Relaxed structures from a DFT study of the aqueous cleavage of the Ga-O bond of GaF2(H2O)-OGa(OH)2(H2O) (a cluster model of Ga2O3) by OH⁻; 3 further explicit waters, hydrolysis

They can include metastable forms and fragments. Learned potentials proposed many of the starting structures.

The reactants' complex (2 F, 2 Ga, 13 H and 9 O atoms, charge -1, singlet), relaxed in B3LYP-D4 in a continuum of water:
26
pbc="F F F"
O -1.298 -3.144 0.369
Ga -0.328 -1.813 -0.454
O 1.46 -1.956 -0.003
O -0.513 -1.69 -2.304
O -1.042 -0.129 0.12
Ga -0.863 1.616 -0.657
O 0.839 2.094 -1.235
F -0.652 2.459 1.034
F -2.423 2.544 -0.979
O -1.244 0.768 -2.553
O 1.335 1.445 2.501
O 2.59 0.531 0.209
O -0.71 -0.344 2.787
H -2.249 -3.04 0.213
H 1.58 -2.439 0.829
H -0.966 -0.209 -2.585
H 0.293 -1.947 -2.776
H 2.001 1.094 -0.354
H 0.949 1.898 -2.176
H -2.192 0.793 -2.761
H 0.639 1.946 2.015
H 0.117 0.2 2.819
H 1.887 1.082 1.766
H 2.211 -0.379 0.128
H -0.422 -1.258 2.932
H -0.999 -0.119 1.116

The products' complex (2 F, 2 Ga, 13 H and 9 O atoms, charge -1, singlet), relaxed in B3LYP-D4 in a continuum of water:
26
pbc="F F F"
O 0.526 2.18 -2.892
Ga 0.536 1.552 -1.164
O -1.289 0.863 -0.897
O 0.689 2.881 0.112
O 1.712 0.166 -0.877
Ga -0.448 -2.123 0.888
O -1.312 -0.528 1.311
F 0.888 -2.38 2.129
F -1.58 -3.531 1.111
O 0.249 -2.154 -0.806
O 2.422 -0.082 1.857
O -1.589 -1.198 -2.512
O 0.226 1.507 2.436
H 0.742 1.479 -3.524
H -1.511 0.154 -1.578
H 0.094 3.625 -0.065
H 2.014 0.124 0.059
H -2.167 -0.665 1.748
H -1.376 0.384 -0.009
H 0.832 -1.358 -0.91
H 2.025 -0.963 2.009
H 1.714 0.537 2.159
H -2.432 -1.667 -2.42
H -0.945 -1.686 -1.924
H 0.346 2.092 1.648
H -0.368 0.792 2.11
